Relaxed structures from a DFT study of a Ge dangling bond (backed by two Si and one Ge) near the interface of SiO2 on relaxed Si0.75Ge0.25(001)

They can include metastable forms and reference structures, such as a clean host or a free molecule. Learned potentials proposed many of the starting structures, and made any amorphous part.

A reaction's end (Ge24H5O72Si112, charge +1), relaxed in r2SCAN:
213
Lattice="10.9898 0 0 0 10.9898 0 0.0872 0.6446 30.3031" pbc="T T T"
H 2.738 8.357 0.043
O 10.657 5.241 0.147
O 10.914 0.377 0.307
O 5.283 9.135 0.442
O 3.509 10.966 0.383
Ge 6.608 1.215 0.538
Ge 1.733 7.33 0.547
Si 4.69 4.709 0.704
Si 6.565 6.272 0.718
Si 0.952 1.543 0.829
Si 9.862 10.2 0.783
Si 9.507 4.371 0.891
Si 5.771 8.237 1.728
Si 2.737 0.414 1.796
Si 5.597 2.914 1.935
Si 2.876 5.706 1.887
Si 0.113 8.507 1.921
Si 8.203 0.216 2.048
Si 10.821 2.972 2.192
Si 8.206 5.674 2.254
Si 4.21 7.107 3.235
Si 1.54 9.836 3.232
Si 4.149 1.621 3.263
Si 1.444 4.344 3.261
Si 9.689 7.159 3.315
Si 6.942 9.676 3.272
Si 9.525 1.556 3.483
Si 6.931 4.167 3.463
Ge 5.503 0.125 4.598
Si 2.86 8.467 4.636
Ge 0.068 0.148 4.664
Si 2.802 2.98 4.652
Ge 0.054 5.706 4.662
Ge 5.506 5.656 4.678
Si 8.34 8.463 4.718
Si 8.276 2.917 4.881
Ge 6.869 1.497 6.128
Ge 1.441 1.595 6.061
Si 4.131 4.306 6.093
Si 9.684 4.329 6.117
Ge 1.46 7.106 6.056
Ge 6.948 7.055 6.07
Si 4.162 9.796 6.071
Si 9.682 9.797 6.11
Si 2.814 0.185 7.439
Si 5.543 8.449 7.431
Si 8.312 0.161 7.476
Si 5.5 2.934 7.461
Si 0.056 2.956 7.458
Si 2.795 5.689 7.451
Si 8.312 5.68 7.472
Si 0.053 8.442 7.469
Si 4.145 1.573 8.817
Si 9.665 1.579 8.799
Si 1.436 4.307 8.804
Si 6.932 4.282 8.793
Si 4.164 7.08 8.781
Si 9.652 7.075 8.818
Si 1.448 9.805 8.805
Si 6.93 9.785 8.804
Si 8.321 2.945 10.164
Si 2.808 2.961 10.169
Ge 5.526 5.671 10.152
Ge 11.01 5.652 10.178
Si 2.826 8.449 10.165
Si 8.285 8.447 10.172
Ge 0.046 11.172 10.188
Ge 5.545 11.175 10.184
Ge 1.452 1.61 11.597
Ge 6.966 1.596 11.598
Si 4.156 4.301 11.558
Si 9.643 4.277 11.589
Ge 1.438 7.059 11.553
Ge 6.912 7.073 11.576
Si 4.175 9.79 11.57
Si 9.633 9.79 11.553
Si 5.569 3.022 12.938
Si 2.803 5.649 12.936
Si 8.281 5.659 12.926
Si 10.975 8.403 12.887
Si 2.843 11.176 12.928
Si 0.044 2.968 12.989
Si 5.506 8.434 12.969
Si 8.336 11.163 12.969
Si 1.385 9.781 14.149
Si 4.28 1.565 14.249
Si 9.65 1.618 14.333
Si 9.653 6.987 14.272
Si 4.089 7.054 14.299
Si 6.967 9.752 14.285
Si 1.412 4.349 14.361
Si 6.886 4.412 14.351
Si 3.004 3.06 15.537
Si 8.28 3.028 15.641
Si 2.637 8.394 15.568
Si 8.334 8.372 15.633
Ge 11.013 11.105 15.633
Ge 5.685 11.189 15.667
Ge 11.034 5.731 15.812
Ge 5.502 5.846 15.775
H 2.193 2.085 16.566
Ge 3.815 10.06 16.731
Si 10.094 9.307 16.869
Si 1.908 0.476 17.021
Si 7.114 1.59 17.03
Si 0.87 7.685 16.986
Si 4.262 4.294 17.099
Si 6.912 7.262 17.146
Ge 9.749 4.132 17.184
H 10.759 3.061 17.616
O 8.353 0.961 17.929
O 7.537 6.115 18.104
O 3.245 5.07 18.162
O 6.342 8.409 18.181
H 4.002 9.66 18.181
Si 5.445 2.608 18.289
O 9.71 9.756 18.412
O 4.294 1.479 18.64
O 1.097 7.575 18.631
O 1.827 0.54 18.661
Si 8.722 5.4 18.938
Si 8.83 10.934 19.096
O 2.202 2.922 19.296
O 0.85 5.084 19.298
Si 2.341 4.503 19.391
Si 2.897 1.49 19.46
O 9.744 6.557 19.463
O 6.005 3.114 19.717
Si 0.357 6.581 19.681
Si 6.463 9.054 19.669
O 7.468 10.314 19.706
O 9.723 0.708 20.22
O 8.038 4.688 20.225
O 4.998 9.564 20.166
Si 6.585 4.201 20.754
O 2.977 4.863 20.817
O 5.522 5.416 20.823
O 6.992 7.972 20.761
O 3.751 7.367 20.867
O 3.172 1.125 20.99
O 0.767 6.877 21.202
Si 4.085 5.874 21.395
Si 4.176 8.842 21.378
Si 10.274 11.311 21.705
O 2.87 9.673 21.81
O 0.874 0.504 21.939
O 9.964 9.737 21.868
Si 2.453 11.212 22.131
O 6.743 3.459 22.162
Si 6.732 8.012 22.372
O 5.25 8.656 22.598
O 9.468 1.155 22.821
Si 0.422 6.621 22.762
O 6.855 6.519 22.949
O 4.011 5.826 22.998
O 10.915 5.127 23.14
O 10.094 7.473 23.091
O 7.825 8.92 23.121
Si 9.435 8.922 23.152
O 2.994 0.575 23.603
O 1.734 6.979 23.647
Si 6.34 3.092 23.682
O 4.991 2.226 23.757
Si 9.066 1.83 24.237
Si 3.091 6.312 24.247
O 7.502 2.169 24.278
O 9.929 3.159 24.427
Si 7.04 5.864 24.422
O 6.186 4.486 24.497
Si 10.038 4.751 24.459
O 9.904 9.534 24.534
Si 3.938 1.383 24.646
O 8.592 5.468 24.556
O 2.784 5.02 25.144
O 3.901 7.392 25.133
O 3.01 2.431 25.441
O 9.338 0.876 25.5
O 6.497 6.947 25.506
O 4.669 11.423 25.744
O 10.839 5.195 25.782
Si 10.058 10.468 25.805
O 0.656 10.667 26.019
Si 3.15 3.851 26.183
Si 5.121 7.511 26.201
O 5.209 9.049 26.698
O 4.603 4.031 26.866
O 9.402 9.776 27.114
Si 4.49 10.462 27.051
O 2.904 10.268 27.302
O 2.149 3.89 27.423
Si 10.575 5.142 27.368
Si 1.422 10.861 27.429
O 4.848 6.579 27.494
O 9.079 5.67 27.707
O 1.34 1.426 27.8
O 10.704 3.621 27.96
Si 5.138 5.06 27.991
O 0.669 6.158 28.034
O 6.71 4.712 28.112
Si 1.166 2.949 28.264
O 5.069 11.087 28.448
O 0.615 10 28.538
Si 10.047 9.515 28.571
Si 7.947 5.444 28.834
O 10.08 7.975 29.015
O 4.439 4.905 29.445
Si 0.319 6.971 29.395
O 7.368 6.823 29.508
H 7.416 2.395 29.615
O 9.23 10.332 29.698
O 1.545 3.032 29.826
O 8.565 4.497 30.014
Si 5.069 11.231 30.084

A reaction's end (Ge24H5O72Si112, charge +1), relaxed in r2SCAN:
213
Lattice="10.9898 0 0 0 10.9898 0 0.0872 0.6446 30.3031" pbc="T T T"
H 2.732 8.352 0.041
O 10.64 5.251 0.143
O 10.91 0.378 0.303
O 5.278 9.131 0.439
O 3.503 10.961 0.383
Ge 6.601 1.214 0.541
Ge 1.726 7.325 0.541
Si 4.685 4.708 0.701
Si 6.563 6.268 0.716
Si 0.948 1.543 0.829
Si 9.859 10.198 0.775
Si 9.502 4.369 0.892
Si 5.765 8.232 1.724
Si 2.729 0.409 1.796
Si 5.589 2.911 1.935
Si 2.869 5.702 1.883
Si 0.105 8.502 1.916
Si 8.198 0.21 2.043
Si 10.816 2.97 2.192
Si 8.199 5.668 2.255
Si 4.204 7.102 3.23
Si 1.532 9.83 3.228
Si 4.142 1.615 3.262
Si 1.44 4.339 3.261
Si 9.682 7.154 3.312
Si 6.937 9.67 3.268
Si 9.518 1.551 3.478
Si 6.922 4.161 3.463
Ge 5.496 0.117 4.595
Si 2.852 8.46 4.631
Ge 0.059 0.141 4.659
Si 2.794 2.972 4.653
Ge 5.496 5.65 4.675
Ge 0.046 5.7 4.66
Si 8.332 8.455 4.716
Si 8.267 2.909 4.878
Ge 6.861 1.489 6.125
Ge 1.43 1.584 6.057
Si 4.123 4.299 6.092
Si 9.676 4.321 6.113
Ge 6.938 7.046 6.068
Ge 1.453 7.099 6.054
Si 4.153 9.787 6.067
Si 9.675 9.79 6.106
Si 2.8 0.171 7.434
Si 5.531 8.438 7.428
Si 0.047 2.947 7.455
Si 5.491 2.925 7.458
Si 2.786 5.681 7.45
Si 8.301 5.668 7.468
Si 0.044 8.432 7.466
Si 8.305 11.142 7.472
Si 4.127 1.564 8.806
Si 9.657 1.569 8.797
Si 1.426 4.298 8.801
Si 6.923 4.271 8.793
Si 4.155 7.07 8.785
Si 9.642 7.064 8.81
Si 1.441 9.786 8.807
Si 6.92 9.775 8.795
Si 8.312 2.934 10.164
Si 2.8 2.954 10.166
Ge 10.998 5.642 10.173
Ge 5.513 5.657 10.155
Si 2.813 8.427 10.178
Si 8.271 8.432 10.161
Ge 0.042 11.162 10.182
Ge 5.523 11.161 10.163
Si 9.623 9.774 11.534
Ge 1.446 1.601 11.591
Ge 6.926 1.59 11.574
Si 4.141 4.291 11.566
Si 9.636 4.269 11.588
Ge 1.432 7.02 11.57
Ge 6.904 7.06 11.573
Si 4.169 9.779 11.566
Si 5.553 3.013 12.944
Si 8.275 5.651 12.927
Si 10.96 8.385 12.875
Si 8.285 11.136 12.918
Si 2.869 11.198 12.922
Si 0.047 2.965 12.986
Si 2.776 5.597 12.976
Si 5.491 8.412 12.965
Si 1.417 9.769 14.096
Si 9.574 1.629 14.25
Si 4.272 1.592 14.284
Si 4.071 7.035 14.3
Si 9.655 6.967 14.278
Si 6.959 9.726 14.275
Si 1.43 4.261 14.432
Si 6.868 4.414 14.353
Ge 10.827 10.961 15.425
Si 8.265 3.027 15.634
Si 8.305 8.332 15.634
Si 2.62 8.396 15.555
Si 2.88 2.859 15.734
Ge 5.692 11.169 15.652
Ge 0.048 5.701 15.815
Ge 5.458 5.816 15.789
H 0.709 0.928 16.492
Ge 3.803 10.059 16.7
Si 10.067 9.249 16.88
Si 2.247 0.866 16.951
Si 7.118 1.571 17.011
Si 0.873 7.665 16.977
Si 4.226 4.248 17.103
Ge 9.736 4.125 17.192
Si 6.871 7.234 17.157
H 10.748 3.059 17.631
O 8.376 0.958 17.9
O 7.521 6.102 18.119
O 3.268 5.06 18.201
O 6.316 8.393 18.188
H 3.956 9.693 18.164
Si 5.5 2.639 18.287
O 9.739 9.77 18.403
O 1.943 0.65 18.568
O 1.126 7.583 18.618
O 4.367 1.519 18.714
Si 8.728 5.42 18.948
Si 8.841 10.943 19.08
O 0.858 5.099 19.312
O 2.241 2.953 19.42
Si 2.355 4.534 19.438
O 9.76 6.596 19.413
Si 2.951 1.527 19.505
O 6.138 3.155 19.676
Si 0.368 6.602 19.67
Si 6.458 9.064 19.665
O 7.475 10.314 19.671
O 9.728 0.715 20.209
O 5.003 9.594 20.175
O 8.086 4.763 20.287
Si 6.63 4.228 20.767
O 5.528 5.406 20.832
O 6.995 7.995 20.767
O 2.96 4.932 20.867
O 3.795 7.391 20.88
O 3.199 1.097 21.019
O 0.756 6.917 21.193
Si 4.112 5.901 21.421
Si 4.194 8.868 21.394
Si 10.277 11.312 21.695
O 2.872 9.665 21.84
O 9.966 9.737 21.847
O 0.877 0.504 21.937
O 6.757 3.456 22.162
Si 2.453 11.205 22.154
Si 6.744 8.036 22.38
O 5.271 8.696 22.613
O 9.465 1.147 22.813
Si 0.438 6.644 22.756
O 6.858 6.538 22.946
O 4.053 5.861 23.026
O 10.931 5.15 23.132
O 10.116 7.494 23.113
O 7.843 8.932 23.133
Si 9.453 8.94 23.149
O 2.985 0.58 23.625
O 1.757 6.997 23.631
Si 6.347 3.092 23.681
O 4.99 2.237 23.758
Si 9.067 1.838 24.224
O 7.499 2.154 24.277
Si 3.103 6.333 24.256
O 9.915 3.18 24.378
Si 10.043 4.769 24.442
Si 7.047 5.876 24.417
O 6.208 4.49 24.494
O 8.604 5.498 24.548
O 9.934 9.584 24.511
Si 3.938 1.396 24.653
O 2.778 5.037 25.143
O 3.896 7.412 25.159
O 3.01 2.449 25.441
O 9.368 0.911 25.5
O 6.496 6.952 25.504
O 10.841 5.181 25.778
Si 10.081 10.498 25.798
O 4.672 11.44 25.753
O 0.678 10.689 26.021
Si 3.15 3.87 26.182
Si 5.131 7.525 26.211
O 5.232 9.064 26.7
O 4.606 4.056 26.854
O 9.417 9.795 27.098
Si 4.501 10.471 27.055
O 2.917 10.258 27.306
O 2.159 3.9 27.43
Si 10.576 5.128 27.363
Si 1.441 10.864 27.435
O 4.867 6.597 27.509
O 9.08 5.654 27.705
O 1.377 1.429 27.814
O 10.713 3.608 27.954
Si 5.141 5.07 27.991
O 0.667 6.146 28.033
O 6.71 4.707 28.115
Si 1.18 2.951 28.268
O 0.622 10.005 28.536
O 5.074 11.098 28.452
Si 10.054 9.522 28.557
Si 7.95 5.435 28.835
O 10.083 7.978 28.988
O 4.435 4.906 29.441
Si 0.313 6.97 29.386
O 7.375 6.816 29.509
H 7.404 2.394 29.616
O 9.233 10.332 29.686
O 1.545 3.04 29.833
O 8.565 4.486 30.015
Si 5.066 11.23 30.088

A reaction's end (Ge24H5O72Si112, charge +1), relaxed in r2SCAN:
213
Lattice="10.9898 0 0 0 10.9898 0 0.0872 0.6446 30.3031" pbc="T T T"
H 2.737 8.351 0.03
O 10.659 5.232 0.132
O 10.915 0.379 0.303
O 5.28 9.138 0.442
O 3.508 10.971 0.378
Ge 6.61 1.216 0.538
Ge 1.733 7.326 0.538
Si 4.692 4.709 0.703
Si 6.565 6.275 0.715
Si 0.95 1.546 0.832
Si 9.863 10.201 0.777
Si 9.506 4.371 0.884
Si 5.772 8.238 1.725
Si 2.738 0.416 1.795
Si 5.603 2.916 1.934
Si 2.878 5.706 1.884
Si 0.116 8.507 1.914
Si 8.206 0.215 2.046
Si 10.819 2.975 2.192
Si 8.211 5.678 2.248
Si 4.216 7.107 3.232
Si 1.546 9.834 3.227
Si 4.156 1.619 3.261
Si 1.45 4.342 3.259
Si 9.696 7.159 3.311
Si 6.949 9.674 3.27
Si 9.529 1.555 3.483
Si 6.94 4.167 3.46
Ge 5.512 0.124 4.596
Si 2.868 8.467 4.633
Ge 0.077 0.148 4.66
Si 2.81 2.979 4.651
Ge 0.063 5.708 4.659
Ge 5.515 5.656 4.674
Si 8.35 8.462 4.716
Si 8.284 2.917 4.881
Ge 6.879 1.495 6.127
Ge 1.452 1.59 6.059
Si 4.143 4.304 6.091
Si 9.696 4.329 6.113
Ge 1.472 7.105 6.054
Ge 6.96 7.052 6.068
Si 4.173 9.794 6.068
Si 9.695 9.796 6.107
Si 2.828 0.182 7.439
Si 2.81 5.689 7.45
Si 5.557 8.448 7.428
Si 8.328 0.16 7.474
Si 5.512 2.932 7.46
Si 0.071 2.959 7.453
Si 8.325 5.677 7.47
Si 0.069 8.443 7.467
Si 4.159 1.57 8.818
Si 9.682 1.583 8.794
Si 1.456 4.304 8.802
Si 6.949 4.276 8.793
Si 4.183 7.079 8.781
Si 9.669 7.074 8.813
Si 1.469 9.798 8.808
Si 6.945 9.784 8.8
Ge 5.546 5.668 10.149
Si 8.336 2.939 10.168
Si 2.828 2.962 10.172
Ge 0.04 5.652 10.172
Si 2.849 8.441 10.173
Si 8.303 8.446 10.164
Ge 0.074 11.185 10.176
Ge 5.564 11.173 10.182
Si 9.652 9.806 11.525
Ge 1.48 1.608 11.602
Ge 6.977 1.593 11.605
Si 4.183 4.299 11.562
Si 9.668 4.276 11.582
Ge 1.465 7.039 11.56
Ge 6.937 7.067 11.572
Si 4.2 9.788 11.573
Si 11.016 8.441 12.845
Si 8.312 5.653 12.924
Si 2.891 11.191 12.935
Si 0.057 2.967 12.989
Si 5.585 3.017 12.952
Si 2.823 5.625 12.96
Si 5.534 8.422 12.966
Si 8.355 11.155 12.961
Si 1.405 9.807 14.13
Si 9.68 7.04 14.219
Si 4.291 1.601 14.286
Si 9.692 1.587 14.325
Si 4.116 7.049 14.303
Si 7.008 9.727 14.28
Si 1.512 4.224 14.391
Si 6.902 4.427 14.36
Si 2.696 8.455 15.542
Si 8.264 2.968 15.61
Ge 0.311 5.931 15.618
Ge 0.115 11.156 15.642
Ge 5.704 11.152 15.635
Si 8.375 8.368 15.659
Si 2.878 2.819 15.759
Ge 5.489 5.818 15.795
H 10.28 5.15 16.705
Ge 3.791 10.161 16.717
Si 2.05 0.823 16.86
Si 10.131 9.377 16.859
Si 7.092 1.544 17.009
Si 0.947 7.816 17
Si 4.233 4.244 17.09
Si 6.915 7.235 17.148
Ge 9.544 3.848 17.435
H 10.749 2.967 17.762
O 8.365 0.988 17.929
O 7.543 6.07 18.103
O 3.289 5.078 18.189
O 6.346 8.372 18.195
H 3.984 9.736 18.159
Si 5.497 2.641 18.288
O 9.728 9.781 18.409
O 1.886 0.665 18.52
O 1.139 7.62 18.635
O 4.373 1.543 18.768
Si 8.681 5.431 19.041
Si 8.831 10.945 19.091
O 0.852 5.118 19.225
O 2.21 2.964 19.356
Si 2.344 4.539 19.394
O 9.764 6.59 19.374
Si 2.904 1.526 19.451
O 6.237 3.192 19.62
Si 0.372 6.606 19.646
Si 6.459 9.053 19.668
O 7.464 10.313 19.677
O 9.705 0.726 20.224
O 4.997 9.572 20.168
O 8.046 4.865 20.411
Si 6.593 4.236 20.789
O 2.898 4.931 20.846
O 5.46 5.38 20.82
O 6.993 7.986 20.777
O 3.753 7.385 20.874
O 3.106 1.105 20.98
O 0.731 6.873 21.183
Si 4.052 5.892 21.412
Si 4.172 8.86 21.383
Si 10.235 11.305 21.712
O 2.856 9.668 21.822
O 9.895 9.735 21.85
O 0.831 0.47 21.971
Si 2.416 11.202 22.136
O 6.692 3.429 22.162
Si 6.716 8.017 22.386
O 5.243 8.677 22.607
Si 0.402 6.616 22.748
O 9.426 1.151 22.823
O 6.818 6.512 22.94
O 4.005 5.842 23.015
O 10.886 5.126 23.127
O 10.085 7.479 23.087
O 7.807 8.9 23.167
Si 9.417 8.922 23.156
O 2.96 0.578 23.606
O 1.715 6.968 23.631
Si 6.307 3.081 23.692
O 4.952 2.229 23.767
Si 9.031 1.827 24.241
O 7.465 2.152 24.288
Si 3.068 6.315 24.255
O 9.882 3.166 24.415
Si 7.014 5.865 24.417
O 6.173 4.481 24.499
Si 10.01 4.756 24.45
O 9.924 9.556 24.515
O 8.572 5.487 24.55
Si 3.903 1.379 24.652
O 2.765 5.017 25.144
O 3.863 7.399 25.149
O 9.323 0.879 25.503
O 2.981 2.428 25.455
O 6.464 6.947 25.497
O 4.645 11.42 25.742
O 10.821 5.187 25.772
Si 10.057 10.475 25.802
O 0.652 10.688 26.024
Si 3.135 3.852 26.188
Si 5.096 7.513 26.205
O 5.194 9.049 26.701
O 4.593 4.032 26.862
O 9.401 9.769 27.104
Si 4.478 10.464 27.055
O 2.894 10.269 27.314
O 2.143 3.9 27.434
Si 10.565 5.142 27.36
Si 1.415 10.869 27.437
O 4.833 6.578 27.497
O 9.069 5.67 27.7
O 1.339 1.433 27.814
O 10.698 3.625 27.959
Si 5.129 5.058 27.99
O 0.659 6.165 28.017
O 6.702 4.713 28.106
Si 1.16 2.957 28.272
O 5.067 11.091 28.446
O 0.606 10.001 28.538
Si 10.04 9.513 28.567
Si 7.94 5.445 28.83
O 10.074 7.975 29.015
O 4.436 4.899 29.447
Si 0.316 6.97 29.386
O 7.363 6.824 29.502
H 7.416 2.395 29.614
O 9.226 10.336 29.692
O 1.539 3.043 29.833
O 8.559 4.498 30.01
Si 5.069 11.233 30.083

A reaction's end (Ge24H5O72Si112, charge +1), relaxed in r2SCAN:
213
Lattice="10.9898 0 0 0 10.9898 0 0.0872 0.6446 30.3031" pbc="T T T"
H 2.732 8.343 0.032
O 10.637 5.245 0.134
O 10.913 0.373 0.3
O 5.28 9.126 0.434
O 3.503 10.955 0.383
Ge 6.603 1.207 0.538
Ge 1.725 7.317 0.535
Si 4.687 4.702 0.703
Si 6.565 6.262 0.716
Si 0.949 1.538 0.834
Si 9.861 10.192 0.769
Si 9.505 4.364 0.892
Si 5.769 8.229 1.721
Si 2.733 0.404 1.797
Si 5.593 2.906 1.934
Si 2.871 5.699 1.883
Si 0.108 8.497 1.912
Si 8.202 0.205 2.041
Si 10.819 2.967 2.195
Si 8.203 5.664 2.256
Si 4.209 7.1 3.229
Si 1.536 9.824 3.227
Si 4.148 1.609 3.263
Si 1.446 4.335 3.263
Si 9.688 7.149 3.313
Si 6.942 9.666 3.268
Si 9.522 1.546 3.48
Si 6.927 4.156 3.463
Ge 5.504 0.114 4.597
Si 2.859 8.457 4.632
Ge 0.067 0.137 4.66
Si 2.801 2.968 4.654
Ge 5.503 5.647 4.675
Ge 0.054 5.697 4.663
Si 8.339 8.452 4.717
Si 8.272 2.905 4.879
Ge 6.869 1.484 6.129
Ge 1.44 1.579 6.061
Si 4.132 4.295 6.093
Si 9.682 4.315 6.114
Ge 6.948 7.042 6.069
Ge 1.463 7.096 6.057
Si 4.162 9.784 6.069
Si 9.684 9.786 6.109
Si 2.814 0.169 7.441
Si 5.541 8.435 7.43
Si 0.052 2.94 7.456
Si 5.501 2.922 7.461
Si 2.797 5.677 7.453
Si 8.313 5.666 7.471
Si 0.057 8.433 7.47
Si 8.315 11.138 7.476
Si 4.144 1.56 8.815
Si 9.669 1.561 8.806
Si 1.432 4.293 8.798
Si 6.936 4.267 8.795
Si 4.167 7.067 8.787
Si 9.657 7.062 8.815
Si 1.454 9.787 8.815
Si 6.932 9.77 8.799
Si 2.8 2.949 10.161
Si 8.324 2.929 10.168
Ge 11.017 5.643 10.179
Ge 5.531 5.657 10.155
Si 2.827 8.425 10.181
Si 8.289 8.432 10.166
Ge 0.056 11.158 10.198
Ge 5.545 11.156 10.175
Si 4.139 4.294 11.547
Ge 1.463 1.599 11.607
Ge 6.959 1.577 11.591
Si 9.652 4.266 11.586
Ge 1.446 7.025 11.579
Ge 6.924 7.059 11.578
Si 4.183 9.776 11.572
Si 9.642 9.761 11.553
Si 5.525 2.986 12.909
Si 8.296 5.643 12.931
Si 10.982 8.377 12.903
Si 2.865 11.168 12.934
Si 0.061 2.981 12.995
Si 2.806 5.614 12.977
Si 5.518 8.416 12.968
Si 8.334 11.138 12.951
Si 1.391 9.779 14.136
Si 4.261 1.582 14.28
Si 9.703 1.563 14.295
Si 6.82 4.413 14.293
Si 4.104 7.049 14.312
Si 9.657 6.961 14.308
Si 6.988 9.725 14.282
Si 1.479 4.258 14.424
Si 8.111 2.852 15.455
Si 2.679 8.439 15.563
Ge 0.106 11.141 15.641
Ge 5.677 11.145 15.639
Si 2.856 2.816 15.741
Si 8.354 8.373 15.659
Ge 0.17 5.771 15.812
Ge 5.483 5.812 15.802
H 8.858 3.839 16.457
Ge 3.766 10.153 16.725
Si 2.037 0.828 16.858
Si 10.128 9.358 16.852
Si 7.063 1.537 17.028
Si 0.926 7.764 16.989
Si 4.201 4.246 17.074
Si 6.92 7.24 17.155
Ge 10.1 4.351 17.52
H 10.76 2.994 17.743
O 8.361 1.001 17.91
O 7.609 6.102 18.105
O 3.22 5.073 18.153
O 6.327 8.358 18.21
H 3.975 9.76 18.175
Si 5.476 2.672 18.293
O 9.731 9.79 18.397
O 1.863 0.691 18.52
O 1.144 7.664 18.646
O 4.333 1.606 18.792
Si 8.75 5.551 19.093
Si 8.834 10.958 19.069
O 0.81 5.184 19.268
O 2.127 2.993 19.377
Si 2.309 4.565 19.393
Si 2.858 1.566 19.457
O 9.764 6.741 19.542
O 6.252 3.219 19.605
Si 0.388 6.71 19.709
Si 6.459 9.067 19.667
O 7.465 10.325 19.651
O 9.71 0.732 20.208
O 5.006 9.602 20.174
O 8.074 4.883 20.395
Si 6.616 4.258 20.775
O 2.91 4.962 20.82
O 5.476 5.397 20.816
O 6.998 8.011 20.786
O 3.779 7.409 20.873
O 3.069 1.14 20.984
O 0.822 6.94 21.23
Si 4.067 5.912 21.403
Si 4.182 8.887 21.386
Si 10.225 11.303 21.697
O 2.86 9.69 21.817
O 9.888 9.729 21.823
O 0.817 0.468 21.989
Si 2.406 11.219 22.14
O 6.71 3.449 22.151
Si 6.721 8.041 22.394
O 5.249 8.708 22.614
O 9.396 1.135 22.804
Si 0.444 6.661 22.784
O 6.815 6.535 22.944
O 3.997 5.849 23.004
O 10.936 5.16 23.13
O 10.107 7.501 23.102
O 7.818 8.912 23.181
Si 9.428 8.941 23.15
O 2.966 0.593 23.604
Si 6.319 3.099 23.681
O 1.739 7.016 23.687
O 4.97 2.237 23.759
Si 9.041 1.839 24.218
O 7.479 2.18 24.288
O 9.913 3.17 24.339
Si 3.095 6.33 24.268
Si 10.036 4.759 24.428
Si 7.035 5.875 24.412
O 6.18 4.499 24.488
O 8.592 5.483 24.516
O 9.949 9.603 24.49
Si 3.917 1.39 24.647
O 2.777 5.033 25.153
O 3.919 7.398 25.151
O 2.997 2.442 25.447
O 9.349 0.914 25.494
O 6.513 6.95 25.512
O 4.653 11.426 25.738
O 10.823 5.162 25.771
Si 10.077 10.506 25.789
O 0.671 10.712 26.018
Si 3.147 3.861 26.189
Si 5.143 7.518 26.215
O 5.233 9.059 26.7
O 4.606 4.044 26.858
Si 4.493 10.463 27.049
O 9.417 9.79 27.084
O 2.91 10.243 27.297
O 2.158 3.899 27.438
Si 10.569 5.115 27.36
Si 1.44 10.864 27.432
O 4.872 6.586 27.508
O 9.073 5.639 27.703
O 1.392 1.424 27.826
O 10.712 3.595 27.952
Si 5.141 5.059 27.995
O 0.66 6.138 28.021
O 6.708 4.692 28.121
Si 1.182 2.947 28.276
O 5.064 11.095 28.445
Si 10.051 9.516 28.547
O 0.619 10 28.526
Si 7.948 5.423 28.838
O 10.081 7.973 28.975
O 4.432 4.901 29.443
Si 0.31 6.964 29.376
O 7.375 6.805 29.508
H 7.406 2.385 29.612
O 9.235 10.328 29.679
O 1.543 3.042 29.84
O 8.566 4.476 30.018
Si 5.065 11.225 30.084
